Relaxed structures: I41/amd Sn(101) on Pm-3m LaPb3(111)

4 cells of Sn(101) on 2 of LaPb3(111), with [10-1] along [10-1]; the film is strained by +4.7% and +3.3% in the plane and −3.5% along its normal. The learned potential PET-MAD placed the film on the substrate, for up to three pairs of terminations. DFT then relaxed up to 6 Å on each side of the interface, with the rest of the substrate held and the rest of the film rigid, and the same atoms of each slab alone.

The interface (La10Pb30Sn40), relaxed in r2SCAN+rVV10:
80
Lattice="6.9593 0 0 0 12.0539 0 0 0 38.4" pbc="T T F"
Pb 1.751 1.024 6.718
Pb 5.195 1.016 6.723
Pb 3.472 4.003 6.721
Pb 1.715 7.043 6.723
Pb 5.231 7.051 6.718
Pb 6.951 10.03 6.721
La 6.945 4.022 7.004
La 3.465 10.049 7.004
Pb 3.475 0.081 9.589
Pb 1.798 2.978 9.592
Pb 5.147 2.982 9.594
Pb 6.955 6.107 9.589
Pb 1.667 9.009 9.594
Pb 5.278 9.005 9.592
La 6.949 0.003 9.745
La 3.469 6.03 9.745
Pb 0 2.009 12.461
La 3.48 2.009 12.461
Pb 1.74 5.022 12.461
Pb 5.22 5.022 12.461
La 0 8.036 12.461
Pb 3.48 8.036 12.461
Pb 1.74 11.049 12.461
Pb 5.22 11.049 12.461
La 0.006 3.975 15.2
La 3.486 9.989 15.234
Pb 1.747 0.962 15.328
Pb 5.209 0.961 15.325
Pb 3.482 4.057 15.254
Pb 1.729 6.988 15.341
Pb 5.217 6.983 15.333
Pb 0.011 10.055 15.285
Pb 1.806 3.034 18.098
Pb 5.207 3.087 18.084
Pb 3.478 0.007 18.16
La 6.956 0.069 18.221
Pb 0.007 6.04 18.161
Pb 1.685 9.057 18.167
Pb 5.258 9.095 18.157
La 3.484 6.117 18.255
Sn 5.019 1.589 20.879
Sn 1.544 4.724 20.887
Sn 1.991 1.641 21.026
Sn 5.487 4.669 21.018
Sn 5.081 7.667 21.005
Sn 1.626 10.688 20.974
Sn 2.078 7.71 21.141
Sn 5.552 10.647 21.097
Sn 3.539 10.684 23.436
Sn 6.94 1.657 23.474
Sn 3.482 4.648 23.475
Sn 0.036 7.665 23.461
Sn 0.329 4.664 23.945
Sn 3.794 1.627 23.956
Sn 3.82 7.678 23.984
Sn 0.341 10.695 23.979
Sn 1.64 1.655 26.165
Sn 5.12 4.669 26.165
Sn 1.64 7.682 26.165
Sn 5.12 10.696 26.165
Sn 5.526 1.655 26.754
Sn 2.046 4.668 26.754
Sn 5.526 7.681 26.754
Sn 2.046 10.695 26.754
Sn 3.355 1.659 28.966
Sn 6.834 4.673 28.966
Sn 3.355 7.686 28.966
Sn 6.834 10.7 28.966
Sn 0.213 1.661 29.392
Sn 3.692 4.674 29.392
Sn 0.213 7.688 29.392
Sn 3.692 10.701 29.392
Sn 4.986 1.664 31.575
Sn 1.506 4.678 31.575
Sn 4.986 7.691 31.575
Sn 1.506 10.704 31.575
Sn 2.013 1.665 31.865
Sn 5.493 4.678 31.865
Sn 2.013 7.692 31.865
Sn 5.493 10.705 31.865

The strained slab of I41/amd Sn(101) alone (Sn40), relaxed in r2SCAN+rVV10:
40
Lattice="6.9593 0 0 0 12.0539 0 0 0 24" pbc="T T F"
Sn 5.081 1.619 6.5
Sn 1.602 4.632 6.5
Sn 5.081 7.646 6.5
Sn 1.602 10.659 6.5
Sn 2.09 1.619 6.699
Sn 5.57 4.632 6.699
Sn 2.09 7.646 6.699
Sn 5.57 10.659 6.699
Sn 6.952 1.62 9.016
Sn 3.473 4.633 9.016
Sn 6.952 7.647 9.016
Sn 3.473 10.66 9.016
Sn 3.787 1.619 9.396
Sn 0.307 4.633 9.397
Sn 3.787 7.646 9.397
Sn 0.307 10.66 9.396
Sn 1.635 1.614 11.701
Sn 5.114 4.628 11.701
Sn 1.635 7.641 11.701
Sn 5.114 10.655 11.701
Sn 5.52 1.613 12.29
Sn 2.041 4.627 12.29
Sn 5.52 7.64 12.29
Sn 2.041 10.654 12.29
Sn 3.349 1.618 14.502
Sn 6.829 4.632 14.502
Sn 3.349 7.645 14.502
Sn 6.829 10.659 14.502
Sn 0.207 1.619 14.928
Sn 3.687 4.633 14.928
Sn 0.207 7.646 14.928
Sn 3.687 10.66 14.928
Sn 4.98 1.623 17.111
Sn 1.501 4.636 17.111
Sn 4.98 7.65 17.111
Sn 1.501 10.663 17.111
Sn 2.008 1.624 17.401
Sn 5.487 4.637 17.401
Sn 2.008 7.651 17.401
Sn 5.487 10.664 17.401
